Relaxed surfaces of Rh2CoZn (P4/mmm)

Miller indices refer to the conventional cell with roughly a = 3.0 Å, c = 11.8 Å. A slab's termination, or an adsorbate's site, needn't be the most stable one. Unless it was free, the lattice is the bulk crystal's, which may come from another functional.

A (104) slab (8 Co, 16 Rh and 8 Zn atoms, net moment 29.9 μB), relaxed in r2SCAN with the first 16 atoms held:
32
Lattice="2.9709 0 0 0 16.8519 0 0 0 20.7473" pbc="T T F"
Zn 0 3.168 5.922
Zn 0 7.388 5.878
Rh 1.485 0.979 6.031
Rh 1.485 5.303 6.039
Co 0 11.576 5.97
Co 0 15.781 5.997
Rh 1.485 9.533 6.085
Rh 1.485 13.65 6.094
Rh 1.485 15.783 8.026
Zn 0 1.087 8.076
Rh 1.485 3.188 8.07
Zn 0 5.29 8.065
Rh 1.485 7.445 8.114
Co 0 9.495 8.058
Rh 1.485 11.614 8.07
Co 0 13.733 8.083
Rh 1.485 1.092 10.204
Zn 0 3.192 10.152
Rh 1.485 5.34 10.222
Co 0 7.394 10.175
Rh 1.485 9.522 10.194
Co 0 11.633 10.19
Rh 1.485 13.698 10.17
Zn 0 15.847 10.154
Rh 1.485 3.293 12.207
Co 0 5.342 12.25
Rh 1.485 7.474 12.163
Rh 1.485 11.595 12.169
Rh 1.485 15.823 12.195
Zn 0 1.107 12.344
Co 0 9.55 12.287
Zn 0 13.74 12.39

A (104) slab with O added as an adsorbate (16 Co, 1 O, 32 Rh and 16 Zn atoms, net moment 59.7 μB), relaxed in r2SCAN with the first 32 atoms held:
65
Lattice="5.9419 0 0 0 16.8519 0 0 0 20.7473" pbc="T T F"
Zn 0 3.168 5.922
Zn 2.971 3.168 5.922
Zn 0 7.388 5.878
Zn 2.971 7.388 5.878
Rh 1.485 0.979 6.031
Rh 4.456 0.979 6.031
Rh 1.485 5.303 6.039
Rh 4.456 5.303 6.039
Co 0 11.576 5.97
Co 2.971 11.576 5.97
Co 0 15.781 5.997
Co 2.971 15.781 5.997
Rh 1.485 9.533 6.085
Rh 4.456 9.533 6.085
Rh 1.485 13.65 6.094
Rh 4.456 13.65 6.094
Rh 1.485 15.783 8.026
Rh 4.456 15.783 8.026
Zn 0 1.087 8.076
Zn 2.971 1.087 8.076
Rh 1.485 3.188 8.07
Rh 4.456 3.188 8.07
Zn 0 5.29 8.065
Zn 2.971 5.29 8.065
Rh 1.485 7.445 8.114
Rh 4.456 7.445 8.114
Co 0 9.495 8.058
Co 2.971 9.495 8.058
Rh 1.485 11.614 8.07
Rh 4.456 11.614 8.07
Co 0 13.733 8.083
Co 2.971 13.733 8.083
Zn 2.977 3.183 10.143
Zn 5.935 3.183 10.143
Rh 1.485 1.083 10.204
Rh 4.456 1.067 10.202
Rh 1.485 5.331 10.197
Co 0.013 7.376 10.181
Co 2.958 7.376 10.181
Rh 1.485 9.519 10.18
Rh 4.456 9.508 10.171
Co 2.977 11.619 10.194
Co 5.936 11.619 10.194
Rh 1.485 13.681 10.168
Rh 4.456 13.684 10.171
Zn 0.006 15.83 10.151
Zn 2.965 15.83 10.151
Rh 4.456 5.324 10.287
Rh 1.485 3.145 12.182
Rh 4.456 3.254 12.197
Rh 4.456 7.468 12.151
Rh 1.485 7.552 12.2
Rh 1.485 11.582 12.164
Rh 4.456 11.597 12.181
Rh 1.485 15.788 12.195
Rh 4.456 15.775 12.188
Zn 2.987 1.044 12.349
Zn 5.926 1.044 12.349
Co 2.988 9.544 12.262
Co 5.925 9.544 12.262
Co 0.007 5.267 12.366
Co 2.964 5.267 12.366
Zn 0.008 13.714 12.4
Zn 2.963 13.714 12.4
O 1.485 5.811 13.356

A (104) slab (16 Co, 32 Rh and 16 Zn atoms, net moment 59.4 μB), relaxed in r2SCAN with the first 32 atoms held:
64
Lattice="5.9419 0 0 0 16.8519 0 0 0 20.7473" pbc="T T F"
Zn 0 3.168 5.922
Zn 2.971 3.168 5.922
Zn 0 7.388 5.878
Zn 2.971 7.388 5.878
Rh 1.485 0.979 6.031
Rh 4.456 0.979 6.031
Rh 1.485 5.303 6.039
Rh 4.456 5.303 6.039
Co 0 11.576 5.97
Co 2.971 11.576 5.97
Co 0 15.781 5.997
Co 2.971 15.781 5.997
Rh 1.485 9.533 6.085
Rh 4.456 9.533 6.085
Rh 1.485 13.65 6.094
Rh 4.456 13.65 6.094
Rh 1.485 15.783 8.026
Rh 4.456 15.783 8.026
Zn 0 1.087 8.076
Zn 2.971 1.087 8.076
Rh 1.485 3.188 8.07
Rh 4.456 3.188 8.07
Zn 0 5.29 8.065
Zn 2.971 5.29 8.065
Rh 1.485 7.445 8.114
Rh 4.456 7.445 8.114
Co 0 9.495 8.058
Co 2.971 9.495 8.058
Rh 1.485 11.614 8.07
Rh 4.456 11.614 8.07
Co 0 13.733 8.083
Co 2.971 13.733 8.083
Rh 1.485 1.089 10.205
Rh 4.456 1.087 10.205
Zn 2.972 3.189 10.151
Zn 5.941 3.189 10.151
Rh 1.485 5.336 10.225
Rh 4.456 5.336 10.225
Co 0.001 7.393 10.178
Co 2.97 7.393 10.178
Rh 1.485 9.521 10.191
Rh 4.456 9.518 10.19
Co 2.972 11.63 10.19
Co 5.941 11.63 10.19
Rh 1.485 13.696 10.172
Rh 4.456 13.698 10.173
Zn 0.001 15.843 10.155
Zn 2.97 15.843 10.155
Rh 1.485 3.293 12.203
Rh 4.456 3.296 12.207
Rh 1.485 7.478 12.162
Rh 4.456 7.475 12.16
Rh 1.485 11.594 12.17
Rh 4.456 11.599 12.172
Rh 1.485 15.825 12.198
Rh 4.456 15.822 12.196
Zn 2.972 1.109 12.344
Zn 5.941 1.109 12.344
Co 2.972 5.346 12.255
Co 5.941 5.346 12.255
Co 2.974 9.554 12.284
Co 5.939 9.554 12.284
Zn 0.002 13.741 12.389
Zn 2.969 13.741 12.389
